Relaxed surfaces of PbNaF3 (Pnma)

Miller indices refer to the conventional cell with roughly a = 6.2 Å, b = 8.6 Å, c = 5.9 Å. A slab's termination, or an adsorbate's site, needn't be the most stable one. Unless it was free, the lattice is the bulk crystal's, which may come from another functional.

A (110) slab (36 F, 12 Na and 12 Pb atoms), relaxed in r2SCAN with the first 28 atoms held:
60
Lattice="5.779 0 0 0 10.3324 0 0 0 30.6413" pbc="T T F"
F 1.953 0.622 12.169
Pb 0.091 2.862 12.435
F 0.823 8.119 12.55
F 0.936 5.107 12.706
F 3.826 6.373 12.91
F 3.712 3.361 13.066
Pb 2.98 8.618 13.182
F 4.843 0.526 13.448
Na 2.89 1.565 14.064
Na 0 6.732 14.064
F 0.936 2.605 14.681
Pb 2.799 4.845 14.947
F 2.067 10.102 15.062
F 1.953 7.09 15.219
F 4.843 8.356 15.422
F 4.956 5.344 15.579
Pb 5.688 0.268 15.694
F 3.826 2.509 15.96
Na 0 3.548 16.577
Na 2.89 8.715 16.577
F 1.953 4.588 17.194
Pb 0.091 6.828 17.46
F 0.823 1.753 17.575
F 0.936 9.073 17.731
F 3.826 0.007 17.935
F 3.712 7.327 18.091
Pb 2.98 2.251 18.206
F 4.843 4.492 18.472
Pb 0.128 9.264 7.552
F 0.638 1.071 8.025
F 3.812 9.709 8.012
F 5.08 7.232 8.477
Na 0.069 2.88 9.097
Na 3.051 7.89 9.153
F 1.05 9.081 9.609
Pb 2.74 0.829 9.979
F 2.044 6.17 10.005
F 1.867 2.98 10.379
F 4.965 4.373 10.446
F 4.908 1.434 10.544
Pb 5.75 6.554 10.73
F 3.799 8.992 10.944
Na 2.914 4.694 11.416
Na 5.754 9.946 11.564
Na 2.865 5.5 19.077
Na 0.024 0.42 19.226
F 0.909 6.454 19.698
Pb 2.861 8.892 19.911
F 2.019 3.68 20.097
F 2.076 0.741 20.195
F 4.757 2.133 20.262
F 4.933 9.276 20.636
Pb 5.629 4.285 20.662
F 3.939 6.365 21.032
Na 2.958 2.234 21.544
Na 0.162 7.556 21.488
F 2.191 8.214 22.165
F 3.527 4.043 22.616
F 0.922 5.737 22.63
Pb 3.017 6.182 23.089
